Relaxed crystal structures

AlBO3 (Cmcm), relaxed in r2SCAN:
{"group": "Cmcm", "cell": {"a": 2.893, "b": 8.204, "c": 7}, "sites": [["B", "4c", 0, 0.7204, 0.25], ["Al", "4a", 0, 0, 0], ["O", "4c", 0, 0.8854, 0.25], ["O", "8f", 0, 0.3701, 0.5836]]}

RhBO3 (Cmcm), relaxed in r2SCAN:
{"group": "Cmcm", "cell": {"a": 3.188, "b": 8.455, "c": 7.021}, "sites": [["B", "4c", 0, 0.7157, 0.25], ["Rh", "4a", 0, 0, 0], ["O", "4c", 0, 0.8769, 0.25], ["O", "8f", 0, 0.3636, 0.578]]}

ScBO3 (Cmcm), relaxed in r2SCAN:
{"group": "Cmcm", "cell": {"a": 3.244, "b": 8.423, "c": 7.633}, "sites": [["B", "4c", 0, 0.719, 0.25], ["Sc", "4a", 0, 0, 0], ["O", "4c", 0, 0.8804, 0.25], ["O", "8f", 0, 0.3658, 0.5951]]}

GaBO3 (Cmcm), relaxed in r2SCAN:
{"group": "Cmcm", "cell": {"a": 3.019, "b": 8.328, "c": 7.144}, "sites": [["B", "4c", 0, 0.7196, 0.25], ["Ga", "4a", 0, 0, 0], ["O", "4c", 0, 0.8826, 0.25], ["O", "8f", 0, 0.3669, 0.5849]]}

BeSnO3 (Cmcm), relaxed in r2SCAN:
{"group": "Cmcm", "cell": {"a": 3.176, "b": 8.998, "c": 7.48}, "sites": [["Be", "4c", 0, 0.7265, 0.25], ["Sn", "4a", 0, 0, 0], ["O", "4c", 0, 0.8965, 0.25], ["O", "8f", 0, 0.3668, 0.5764]]}
